Relaxed structures: Pm-3n Nb3Pt(100) on Cmcm HfSi2(010)

1 cell of Nb3Pt(100) on 2 of HfSi2(010), with [001] along [101]; the film is strained by +0.0% and −0.3% in the plane and +0.3% along its normal. The learned potential PET-MAD placed the film on the substrate, for up to three pairs of terminations. DFT then relaxed up to 6 Å on each side of the interface, with the rest of the substrate held and the rest of the film rigid, and the same atoms of each slab alone.

The interface (8 Hf, 15 Nb, 5 Pt and 16 Si atoms), relaxed in r2SCAN+rVV10:
44
Lattice="3.6382 3.6495 0 -3.6382 3.6495 0 0 0 38.4" pbc="T T F"
Hf -0.913 3.647 6.528
Hf 2.725 3.647 6.528
Si 0.906 1.823 6.735
Si 0.906 5.472 6.735
Si -0.91 1.821 8.522
Si -0.91 5.471 8.522
Hf -2.729 3.647 9.365
Hf 0.909 3.647 9.365
Si 0.91 1.825 11.437
Si -0.91 3.649 11.439
Si 2.729 3.65 11.439
Si 0.91 5.474 11.437
Hf -0.91 1.825 13.539
Hf -0.91 5.474 13.539
Si 0.911 3.64 14.278
Si -2.733 3.657 14.276
Si -0.915 3.646 15.837
Si 2.722 3.645 15.867
Hf 0.899 1.817 16.624
Hf 0.904 5.472 16.571
Si -0.999 1.845 18.74
Si -2.702 3.562 18.741
Si 0.921 3.721 18.684
Si -0.836 5.493 18.684
Nb 0.888 1.803 20.561
Nb 2.72 3.641 20.615
Pt -0.035 4.529 20.835
Nb -1.842 2.711 21.768
Pt -0.015 0.899 23.151
Nb 0.88 3.627 23.209
Nb -0.929 5.447 23.209
Nb -1.844 2.714 24.394
Nb 0.888 1.804 25.752
Nb 2.707 3.63 25.754
Pt -0.021 4.541 25.751
Nb -1.844 2.717 26.999
Pt -0.023 0.888 28.296
Nb 0.882 3.622 28.356
Nb -0.935 5.445 28.357
Nb -1.85 2.702 29.589
Nb 0.867 1.789 30.821
Nb 2.712 3.643 30.819
Pt -0.037 4.529 30.925
Nb -1.867 2.704 32.02

The strained slab of Pm-3n Nb3Pt(100) alone (15 Nb and 5 Pt atoms), relaxed in r2SCAN+rVV10:
20
Lattice="3.6382 3.6495 0 -3.6382 3.6495 0 0 0 25.6" pbc="T T F"
Nb 0.88 1.794 7.107
Nb 2.7 3.624 7.106
Pt -0.032 4.532 7.241
Nb -1.849 2.705 8.125
Pt -0.03 0.88 9.579
Nb 0.89 3.606 9.65
Nb -0.95 5.455 9.651
Nb -1.849 2.706 10.818
Nb 0.88 1.795 12.175
Nb 2.699 3.62 12.177
Pt -0.03 4.531 12.175
Nb -1.852 2.708 13.422
Pt -0.032 0.878 14.719
Nb 0.873 3.612 14.78
Nb -0.944 5.435 14.781
Nb -1.859 2.692 16.013
Nb 0.859 1.779 17.244
Nb 2.704 3.633 17.242
Pt -0.046 4.519 17.349
Nb -1.875 2.694 18.443

The interface (8 Hf, 15 Nb, 5 Pt and 16 Si atoms), relaxed in r2SCAN+rVV10:
44
Lattice="3.6382 3.6495 0 -3.6382 3.6495 0 0 0 40.32" pbc="T T F"
Si -0.911 1.825 7.082
Si -0.911 5.474 7.082
Hf -2.731 3.649 7.786
Hf 0.907 3.649 7.786
Si 0.908 1.827 9.854
Si -0.913 3.652 9.859
Si 2.725 3.652 9.859
Si 0.908 5.477 9.854
Hf -0.91 1.825 11.969
Hf -0.91 5.474 11.969
Si -2.729 3.649 12.727
Si 0.91 3.65 12.727
Si -0.91 3.649 14.28
Si 2.729 3.65 14.28
Hf 0.91 1.825 15.038
Hf 0.91 5.474 15.038
Si -0.9 1.826 17.163
Si 0.91 3.643 17.155
Si -2.728 3.658 17.167
Si -0.916 5.477 17.175
Hf -0.873 3.615 19.262
Hf 2.705 3.68 19.267
Si 0.859 5.528 20.003
Si 1.019 1.725 20.366
Nb -1.06 1.953 21.954
Nb 0.756 3.79 21.958
Pt -0.189 6.523 21.976
Nb -1.927 4.626 23.006
Pt -0.127 2.833 24.495
Nb 2.582 3.76 24.49
Nb 0.763 5.588 24.498
Nb -1.953 4.661 25.676
Nb -1.05 1.933 27.044
Nb 0.769 3.757 27.042
Pt -0.14 6.493 27.042
Nb -1.962 4.67 28.29
Pt -0.142 2.84 29.586
Nb 2.584 3.748 29.648
Nb 0.763 5.574 29.647
Nb -1.969 4.655 30.88
Nb -1.045 1.946 32.109
Nb 0.748 3.741 32.111
Pt -0.156 6.481 32.216
Nb -1.985 4.656 33.31

The interface (8 Hf, 15 Nb, 5 Pt and 16 Si atoms), relaxed in r2SCAN+rVV10:
44
Lattice="3.6382 3.6495 0 -3.6382 3.6495 0 0 0 40.32" pbc="T T F"
Si -0.911 1.825 7.3
Si -0.911 5.474 7.3
Hf -2.731 3.649 8.003
Hf 0.907 3.649 8.003
Si 0.908 1.827 10.071
Si -0.913 3.652 10.076
Si 2.725 3.652 10.076
Si 0.908 5.477 10.071
Hf -0.91 1.825 12.186
Hf -0.91 5.474 12.186
Si -2.729 3.649 12.945
Si 0.91 3.65 12.945
Si -0.91 3.649 14.497
Si 2.729 3.65 14.497
Hf 0.91 1.825 15.255
Hf 0.91 5.474 15.255
Si -0.913 1.791 17.392
Si -2.763 3.644 17.384
Si 0.937 3.643 17.369
Si -0.915 5.501 17.376
Hf -0.89 3.672 19.348
Hf 2.672 3.591 19.613
Si 1.115 5.676 20.421
Si 0.857 1.767 20.84
Nb -0.267 4.288 21.853
Nb -1.14 1.588 22.809
Nb -2.955 3.412 22.81
Pt 1.623 2.535 23.079
Nb -0.19 4.366 24.317
Nb 0.72 1.629 25.519
Pt -1.985 2.564 25.494
Nb 2.548 3.461 25.52
Nb -0.169 4.384 26.871
Nb -1.091 1.637 28.099
Pt 1.643 2.554 28.099
Nb -2.905 3.464 28.095
Nb -0.181 4.374 29.44
Nb 0.73 1.637 30.63
Pt -1.998 2.551 30.625
Nb 2.551 3.47 30.634
Nb -0.175 4.381 32.106
Nb -1.103 1.662 33.114
Pt 1.64 2.551 33.059
Nb -2.89 3.443 33.112

The strained slab of Pm-3n Nb3Pt(100) alone (15 Nb and 5 Pt atoms), relaxed in r2SCAN+rVV10:
20
Lattice="3.6382 3.6495 0 -3.6382 3.6495 0 0 0 25.6" pbc="T T F"
Nb -0.19 4.357 7.127
Pt 1.628 2.533 8.171
Nb -1.123 1.643 8.317
Nb -2.899 3.426 8.317
Nb -0.191 4.359 9.578
Nb 0.714 1.619 10.8
Nb 2.542 3.452 10.798
Pt -2.01 2.535 10.892
Nb -0.192 4.359 12.176
Nb -1.104 1.621 13.416
Pt 1.63 2.538 13.417
Nb -2.918 3.448 13.413
Nb -0.194 4.358 14.758
Nb 0.717 1.621 15.947
Pt -2.011 2.535 15.943
Nb 2.538 3.454 15.952
Nb -0.188 4.365 17.424
Nb -1.116 1.646 18.432
Pt 1.627 2.535 18.377
Nb -2.903 3.427 18.429
